Relaxed structures from a DFT study of gaseous WF2; name: tungsten difluoride

They can include metastable forms and fragments. An ion may have rearranged or come apart. Learned potentials proposed many of the starting structures.

The neutral form of WF2 (2 F and 1 W atoms, triplet), relaxed in ωB97X-D3(BJ):
3
pbc="F F F"
W 0 0 0
F -1.537 0.384 0.914
F 1.537 -0.384 -0.914

The cation of WF2 (2 F and 1 W atoms, charge +1, quartet), relaxed in ωB97X-D3(BJ):
3
pbc="F F F"
W -0.06 0.174 -0.181
F -1.437 0.311 0.958
F 1.497 -0.485 -0.777

The anion of WF2 (2 F and 1 W atoms, charge -1, quartet), relaxed in ωB97X-D3(BJ):
3
pbc="F F F"
W 0.001 0.001 0.001
F -1.633 0.376 0.99
F 1.632 -0.377 -0.991
